Relaxed structures: Fm-3m GeTe(111) on F-43m GaAs(111)A

4 cells of GeTe(111) on 4 of GaAs(111)A, with [10-1] along [10-1]; the film is strained by −5.0% and −5.0% in the plane and +4.7% along its normal. The learned potential PET-MAD placed the film on the substrate, for up to three pairs of terminations. DFT then relaxed up to 6 Å on each side of the interface, with the rest of the substrate held and the rest of the film rigid, and the same atoms of each slab alone.

The interface (28 As, 28 Ga, 28 Ge and 28 Te atoms), relaxed in r2SCAN+rVV10:
112
Lattice="7.9899 0 0 3.9949 6.9194 0 0 0 64" pbc="T T F"
Ga 7.99 0.002 7.755
As 4 2.304 8.621
As 7.991 2.205 9.045
As 5.91 5.815 9.036
As 10.081 5.816 9.042
Ga 3.998 0.146 9.703
Ga 2.131 3.383 9.698
Ga 5.864 3.388 9.703
Ga 0.01 0 10.264
As 5.997 3.462 12.231
As 9.984 3.462 12.226
As 7.992 6.913 12.23
As 0.001 0.001 12.566
Ga 1.998 1.153 13.119
Ga 5.992 1.153 13.119
Ga 3.995 4.613 13.119
Ga 7.99 4.613 13.119
As 1.998 1.153 15.566
As 5.992 1.153 15.566
As 3.995 4.613 15.566
As 7.99 4.613 15.566
Ga 3.995 2.307 16.381
Ga 7.99 2.307 16.381
Ga 5.992 5.766 16.381
Ga 9.987 5.766 16.381
As 3.995 2.307 18.828
As 7.99 2.307 18.828
As 5.992 5.766 18.828
As 9.987 5.766 18.828
Ga 0 0 19.643
Ga 3.995 0 19.643
Ga 1.998 3.46 19.643
Ga 5.992 3.46 19.643
As 0 0 22.089
As 3.995 0 22.089
As 1.998 3.46 22.089
As 5.992 3.46 22.089
Ga 1.998 1.153 22.905
Ga 5.992 1.153 22.905
Ga 3.995 4.613 22.905
Ga 7.99 4.613 22.905
As 3.993 4.588 25.332
As 7.989 4.612 25.346
As 2.005 1.19 25.372
As 5.994 1.189 25.372
Ga 5.976 5.778 26.079
Ga 10.001 5.779 26.084
Ga 7.994 2.322 26.234
Ga 4.001 2.316 26.272
As 5.905 5.802 28.492
As 10.077 5.822 28.499
As 7.991 2.276 28.72
As 3.996 2.325 28.792
Ga 7.984 6.83 29.248
Ga 6.034 3.555 29.465
Ga 9.952 3.563 29.465
Ge 4.005 6.875 29.818
Ge 7.977 5.995 31.566
Te 5.975 4.325 32.1
Te 9.998 4.345 32.09
Te 7.995 0.916 33.122
Te 4.009 1.187 33.121
Ge 7.997 3.439 33.937
Ge 2 0.041 34.828
Ge 5.993 0.028 34.804
Ge 3.979 3.452 35.204
Te 1.95 2.238 36.534
Te 6.055 2.245 36.488
Te 4.005 5.709 36.786
Te 7.99 5.7 36.931
Ge 3.99 1.103 38.506
Ge 7.984 1.103 38.506
Ge 5.987 4.563 38.506
Ge 9.982 4.563 38.506
Te 3.99 3.41 40.302
Te 7.985 3.41 40.302
Te 5.987 6.87 40.302
Te 9.982 6.87 40.302
Ge 1.992 2.257 42.099
Ge 5.987 2.257 42.099
Ge 3.99 5.716 42.099
Ge 7.984 5.716 42.099
Te 3.99 1.103 43.895
Te 7.984 1.103 43.895
Te 5.987 4.563 43.895
Te 9.982 4.563 43.895
Ge 3.99 3.41 45.692
Ge 7.985 3.41 45.692
Ge 5.987 6.87 45.692
Ge 9.982 6.87 45.692
Te 1.992 2.257 47.488
Te 5.987 2.257 47.488
Te 3.99 5.716 47.488
Te 7.984 5.716 47.488
Ge 3.99 1.103 49.285
Ge 7.984 1.103 49.285
Ge 5.987 4.563 49.285
Ge 9.982 4.563 49.285
Te 3.992 3.431 51.03
Te 7.987 3.431 51.03
Te 5.987 6.909 51.157
Te 9.982 6.909 51.157
Ge 3.99 5.656 52.676
Ge 7.985 5.656 52.676
Ge 1.993 2.246 53.16
Ge 5.988 2.246 53.16
Te 3.993 1.111 54.735
Te 7.988 1.111 54.735
Te 5.99 4.655 54.843
Te 9.985 4.655 54.843
Ge 3.991 3.404 56.246
Ge 7.986 3.404 56.246

The strained slab of Fm-3m GeTe(111) alone (28 Ge and 28 Te atoms), relaxed in r2SCAN+rVV10:
56
Lattice="7.9899 0 0 3.9949 6.9194 0 0 0 38.4" pbc="T T F"
Ge 3.983 5.826 6.928
Ge 7.978 5.827 6.928
Te 5.986 4.54 8.278
Te 9.98 4.54 8.278
Te 3.995 1.245 8.379
Te 7.99 1.245 8.379
Ge 1.994 0.05 9.93
Ge 5.989 0.05 9.93
Ge 3.987 3.477 10.454
Ge 7.982 3.477 10.454
Te 1.988 2.25 11.963
Te 5.983 2.25 11.963
Te 3.971 5.781 12.074
Te 7.965 5.781 12.074
Ge 3.982 1.15 13.809
Ge 7.977 1.15 13.809
Ge 5.98 4.61 13.809
Ge 9.974 4.61 13.809
Te 3.982 3.457 15.606
Te 7.977 3.457 15.606
Te 5.979 6.917 15.606
Te 9.974 6.917 15.606
Ge 1.984 2.304 17.402
Ge 5.979 2.304 17.402
Ge 3.982 5.763 17.402
Ge 7.977 5.763 17.402
Te 3.982 1.15 19.199
Te 7.977 1.15 19.199
Te 5.98 4.61 19.199
Te 9.974 4.61 19.199
Ge 3.982 3.457 20.995
Ge 7.977 3.457 20.995
Ge 5.979 6.917 20.995
Ge 9.974 6.917 20.995
Te 1.984 2.304 22.792
Te 5.979 2.304 22.792
Te 3.982 5.763 22.792
Te 7.977 5.763 22.792
Ge 3.982 1.15 24.588
Ge 7.977 1.15 24.588
Ge 5.98 4.61 24.588
Ge 9.974 4.61 24.588
Te 3.985 3.478 26.334
Te 7.98 3.478 26.334
Te 1.985 0.036 26.461
Te 5.98 0.036 26.461
Ge 3.983 5.703 27.979
Ge 7.978 5.703 27.979
Ge 1.986 2.293 28.463
Ge 5.98 2.293 28.463
Te 3.985 1.158 30.038
Te 7.98 1.158 30.038
Te 5.982 4.702 30.146
Te 9.977 4.702 30.146
Ge 3.983 3.451 31.549
Ge 7.978 3.451 31.549

The interface (28 As, 28 Ga, 28 Ge and 28 Te atoms), relaxed in r2SCAN+rVV10:
112
Lattice="7.9899 0 0 3.9949 6.9194 0 0 0 61.44" pbc="T T F"
As 4.051 2.331 6.678
As 7.944 2.33 6.68
As 5.997 5.704 6.675
Ga 0.418 0.232 7.777
Ga 3.59 0.231 7.774
Ga 2.004 2.982 7.774
Ga 5.997 3.459 7.755
As 5.994 3.458 10.209
As 9.989 3.481 10.183
As 8.008 6.909 10.187
As 11.969 6.908 10.186
Ga 1.998 1.155 11.011
Ga 5.993 1.17 11.007
Ga 4.011 4.605 11.008
Ga 7.975 4.605 11.007
As 1.998 1.153 13.465
As 5.992 1.153 13.465
As 3.995 4.613 13.465
As 7.99 4.613 13.465
Ga 3.995 2.307 14.28
Ga 7.99 2.307 14.28
Ga 5.992 5.766 14.28
Ga 9.987 5.766 14.28
As 3.995 2.307 16.727
As 7.99 2.307 16.727
As 5.992 5.766 16.727
As 9.987 5.766 16.727
Ga 0 0 17.542
Ga 3.995 0 17.542
Ga 1.998 3.46 17.542
Ga 5.992 3.46 17.542
As 0 0 19.988
As 3.995 0 19.988
As 1.998 3.46 19.988
As 5.992 3.46 19.988
Ga 1.998 1.153 20.804
Ga 5.992 1.153 20.804
Ga 3.995 4.613 20.804
Ga 7.99 4.613 20.804
As 1.998 1.153 23.25
As 5.992 1.153 23.25
As 3.995 4.613 23.25
As 7.99 4.613 23.25
Ga 3.988 2.306 23.984
Ga 7.992 2.315 24.004
Ga 9.977 5.756 24.108
Ga 6.018 5.766 24.163
As 7.949 2.302 26.401
As 3.908 2.47 26.378
As 9.949 5.756 26.598
As 6.149 5.808 26.712
Ga 4.025 6.879 27.215
Ga 5.955 3.423 27.342
Ga 4.157 0.296 27.46
Ga 9.872 3.433 27.451
Ge 5.572 1.84 29.251
As 7.914 0.915 29.463
Ge 2.174 2.034 29.552
Te 5.486 2.979 31.693
Te 11.523 6.439 31.677
Te 7.521 6.461 31.791
Te 9.506 3.095 31.92
Ge 3.527 1.822 33.346
Ge 7.453 1.785 33.293
Ge 5.564 5.45 33.37
Ge 9.358 5.42 33.547
Te 7.535 4.183 35.319
Te 1.509 0.657 35.353
Te 5.512 0.705 35.43
Te 3.518 4.131 35.46
Ge 5.483 2.984 37.077
Ge 9.478 2.984 37.077
Ge 7.48 6.444 37.077
Ge 11.475 6.444 37.077
Te 3.485 1.831 38.873
Te 7.48 1.831 38.873
Te 5.483 5.291 38.873
Te 9.478 5.291 38.873
Ge 1.488 0.678 40.67
Ge 5.483 0.678 40.67
Ge 3.485 4.137 40.67
Ge 7.48 4.137 40.67
Te 5.483 2.984 42.466
Te 9.478 2.984 42.466
Te 7.48 6.444 42.466
Te 11.475 6.444 42.466
Ge 3.485 1.831 44.263
Ge 7.48 1.831 44.263
Ge 5.483 5.291 44.263
Ge 9.478 5.291 44.263
Te 1.488 0.678 46.059
Te 5.483 0.678 46.059
Te 3.485 4.137 46.059
Te 7.48 4.137 46.059
Ge 5.483 2.984 47.856
Ge 9.478 2.984 47.856
Ge 7.48 6.444 47.856
Ge 11.475 6.444 47.856
Te 5.485 5.312 49.601
Te 9.48 5.312 49.601
Te 3.485 1.87 49.729
Te 7.48 1.87 49.729
Ge 1.488 0.617 51.247
Ge 5.483 0.617 51.247
Ge 3.486 4.127 51.731
Ge 7.481 4.127 51.731
Te 5.486 2.992 53.306
Te 9.481 2.992 53.306
Te 7.483 6.536 53.414
Te 11.478 6.536 53.414
Ge 5.484 5.284 54.817
Ge 9.479 5.284 54.817
